Relaxed structures: I-42d MgGeP2(110) on R-3m RbDyO2(10-11)

1 cell of MgGeP2(110) on 2 of RbDyO2(10-11), with [1-1-1] along [01-1-1]; the film is strained by +4.0% and +1.6% in the plane and −1.9% along its normal. The learned potential PET-MAD placed the film on the substrate, for up to three pairs of terminations. DFT then relaxed up to 6 Å on each side of the interface, with the rest of the substrate held and the rest of the film rigid, and the same atoms of each slab alone.

The interface (14 Dy, 9 Ge, 9 Mg, 28 O, 18 P and 14 Rb atoms), relaxed in r2SCAN+rVV10:
92
Lattice="-1.7332 6.5528 0 -6.9329 0 0 0 0 53.76" pbc="T T F"
Rb -6.929 4.528 7.284
O -1.672 5.785 8.947
O -5.256 5.753 8.976
Dy -1.736 0.196 9.838
Dy -5.196 0.299 9.918
O -6.958 1.605 10.622
O -3.441 1.587 10.636
Rb -5.193 3.78 11.005
Rb -1.742 3.765 10.953
O -6.935 6.045 11.94
O -3.462 6.019 11.906
Dy -6.942 0.795 12.752
Dy -3.458 0.793 12.757
O -5.2 2.04 13.57
O -1.733 2.041 13.579
Rb -6.933 4.261 14.223
Rb -3.466 4.261 14.223
O -5.2 6.483 14.893
O -1.733 6.483 14.893
Dy -5.2 1.213 15.707
Dy -1.733 1.213 15.707
O -6.933 2.497 16.521
O -3.466 2.497 16.521
Rb -5.2 4.719 17.19
Rb -1.733 4.719 17.19
O -5.2 0.388 17.859
O -1.733 0.388 17.859
Dy -6.933 1.672 18.674
Dy -3.466 1.672 18.674
O -5.2 2.955 19.488
O -1.733 2.955 19.488
Rb -6.933 5.178 20.157
Rb -3.466 5.178 20.157
O -6.933 0.847 20.826
O -3.466 0.847 20.826
Dy -5.2 2.13 21.64
Dy -1.733 2.13 21.64
O -6.933 3.414 22.454
O -3.466 3.414 22.454
Rb -5.2 5.636 23.124
Rb -1.733 5.636 23.124
O -5.194 1.303 23.797
O -1.735 1.31 23.792
Dy -6.913 2.58 24.573
Dy -3.48 2.563 24.6
O -1.731 3.913 25.395
O -5.199 3.786 25.507
Rb -3.487 6.084 26.039
Rb -6.895 6.155 26.413
O -7.006 1.771 26.704
O -3.391 1.783 26.767
Dy -1.681 3.125 27.403
Dy -5.256 2.906 27.612
O -6.869 4.234 28.293
O -3.524 4.306 28.27
Rb -1.925 0.359 29.124
P -2.942 3.93 29.859
Mg -7.406 4.896 30.037
P -5.559 1.018 30.117
Ge -3.82 2.146 31.304
Ge -6.82 1.537 32.117
P -2.07 0.722 32.168
P -6.638 3.914 32.232
Mg -4.155 4.737 32.192
P -5.676 0.672 33.991
Mg -3.276 1.612 34.202
Ge -7.561 4.89 34.16
P -2.864 4.14 34.297
P -6.344 4.154 36.041
Ge -4.083 4.875 36.148
Mg -6.713 1.611 36.157
P -2.196 0.666 36.263
P -3.063 3.942 38.034
Ge -3.217 1.598 38.148
Mg -7.579 4.888 38.139
P -5.478 0.878 38.255
P -2.011 0.878 40.024
Ge -6.683 1.599 40.132
Mg -4.113 4.888 40.141
P -6.529 3.942 40.246
P -5.686 0.677 42.052
Mg -3.237 1.607 42.119
Ge -7.573 4.878 42.115
P -2.902 4.157 42.247
P -6.368 4.148 43.987
Ge -4.113 4.878 44.144
Mg -6.713 1.622 44.229
P -2.183 0.673 44.297
Ge -3.695 1.722 45.677
Mg -7.829 5.131 45.791
P -3.252 3.973 46.116
P -5.615 0.976 46.458

The strained slab of I-42d MgGeP2(110) alone (9 Ge, 9 Mg and 18 P atoms), relaxed in r2SCAN+rVV10:
36
Lattice="-1.7332 6.5528 0 -6.9329 0 0 0 0 30.24" pbc="T T F"
P -3.197 4.069 6.804
P -5.554 1.083 7.168
Mg -7.88 5.096 7.461
Ge -3.446 2.038 7.603
P -2.004 0.867 8.962
Ge -6.691 1.654 9.119
Mg -4.13 4.875 9.052
P -6.542 3.995 9.279
P -5.68 0.716 11.03
Mg -3.249 1.621 11.121
P -2.898 4.194 11.222
Ge -7.566 4.924 11.162
P -6.353 4.179 13.019
Mg -6.721 1.636 13.136
Ge -4.092 4.9 13.127
P -2.205 0.691 13.241
P -3.071 3.967 15.012
Ge -3.226 1.624 15.127
Mg -7.588 4.913 15.117
P -5.487 0.903 15.233
P -2.02 0.903 17.003
Ge -6.691 1.624 17.111
Mg -4.122 4.913 17.119
P -6.538 3.968 17.225
P -5.695 0.703 19.03
Mg -3.246 1.633 19.097
Ge -7.581 4.904 19.094
P -2.91 4.183 19.226
P -6.376 4.173 20.966
Ge -4.122 4.903 21.122
Mg -6.721 1.648 21.208
P -2.192 0.699 21.275
Ge -3.704 1.748 22.656
Mg -7.838 5.156 22.77
P -3.26 3.998 23.094
P -5.624 1.001 23.436
